Relaxed structures: 4H SiC(10-10) on Fm-3m MgO(100)

2 cells of SiC(10-10) on 7 of MgO(100), with [1-210] along [011]; the film is strained by +2.9% and −3.7% in the plane and +0.6% along its normal. The learned potential PET-MAD placed the film on the substrate, for up to three pairs of terminations. DFT then relaxed up to 6 Å on each side of the interface, with the rest of the substrate held and the rest of the film rigid, and the same atoms of each slab alone.

The strained slab of 4H SiC(10-10) alone (56 C and 56 Si atoms), relaxed in r2SCAN+rVV10:
112
Lattice="2.9591 0 0 0 20.7135 0 0 0 30.72" pbc="T T F"
C 1.473 4.022 6.548
Si 1.473 2.31 6.619
Si 1.473 12.667 6.621
C 1.473 14.379 6.55
C 2.952 1.416 7.223
Si 2.952 4.837 7.21
C 2.953 11.773 7.225
Si 2.952 15.195 7.211
C 2.952 6.676 7.357
C 2.952 17.034 7.358
Si 2.952 9.932 7.502
Si 2.952 20.289 7.5
Si 1.472 7.284 8.159
C 1.472 9.24 8.246
Si 1.473 17.642 8.161
C 1.472 19.597 8.245
Si 2.953 2.239 9.112
C 2.952 4.122 9.08
Si 2.953 12.595 9.113
C 2.952 14.479 9.08
C 1.473 1.507 9.98
Si 1.473 4.791 9.978
C 1.473 6.706 10.006
Si 1.473 9.954 10.045
C 1.473 11.863 9.98
Si 1.473 15.147 9.978
C 1.473 17.063 10.007
Si 1.473 20.311 10.045
Si 2.953 7.343 10.901
C 2.953 9.29 10.928
Si 2.952 17.7 10.901
C 2.953 19.648 10.927
Si 1.473 2.196 11.767
C 1.471 4.122 11.757
Si 1.473 12.552 11.767
C 1.471 14.479 11.757
C 2.954 1.527 12.682
Si 2.951 4.785 12.672
C 2.953 6.705 12.681
Si 2.953 9.963 12.692
C 2.954 11.883 12.682
Si 2.951 15.142 12.672
C 2.953 17.062 12.681
Si 2.953 20.32 12.692
Si 1.473 7.374 13.596
C 1.474 9.301 13.607
Si 1.473 17.731 13.596
C 1.474 19.657 13.607
Si 2.953 2.196 14.445
C 2.951 4.122 14.435
Si 2.953 12.552 14.445
C 2.951 14.479 14.435
C 1.474 1.527 15.36
Si 1.471 4.785 15.35
C 1.473 6.705 15.359
Si 1.474 9.963 15.37
C 1.474 11.883 15.36
Si 1.471 15.142 15.35
C 1.473 17.062 15.359
Si 1.474 20.32 15.37
Si 2.953 7.374 16.274
C 2.954 9.301 16.285
Si 2.953 17.731 16.274
C 2.954 19.657 16.285
Si 1.473 2.196 17.124
C 1.471 4.122 17.113
Si 1.473 12.552 17.124
C 1.471 14.479 17.113
C 2.954 1.527 18.038
Si 2.951 4.785 18.029
C 2.953 6.705 18.038
Si 2.953 9.963 18.048
C 2.954 11.883 18.038
Si 2.951 15.142 18.029
C 2.953 17.062 18.038
Si 2.953 20.32 18.048
Si 1.473 7.374 18.953
C 1.474 9.301 18.964
Si 1.473 17.731 18.953
C 1.474 19.657 18.964
Si 2.952 2.167 19.81
C 2.952 4.114 19.796
Si 2.952 12.524 19.81
C 2.952 14.47 19.796
C 1.473 1.524 20.703
Si 1.472 4.776 20.677
C 1.474 6.685 20.74
Si 1.472 9.966 20.738
C 1.473 11.88 20.703
Si 1.472 15.133 20.677
C 1.474 17.042 20.74
Si 1.472 20.323 20.738
Si 2.953 7.428 21.588
C 2.952 9.294 21.632
Si 2.953 17.784 21.588
C 2.952 19.651 21.632
Si 1.469 2.128 22.548
C 1.47 4.094 22.468
Si 1.469 12.485 22.548
C 1.47 14.451 22.468
C 2.948 1.469 23.296
Si 2.95 4.779 23.259
C 2.948 11.826 23.296
Si 2.95 15.136 23.259
C 2.953 6.615 23.498
Si 2.951 10.019 23.518
C 2.953 16.972 23.498
Si 2.951 20.376 23.518
Si 1.473 7.506 24.095
Si 1.473 17.863 24.095
C 1.473 9.214 24.173
C 1.473 19.571 24.173
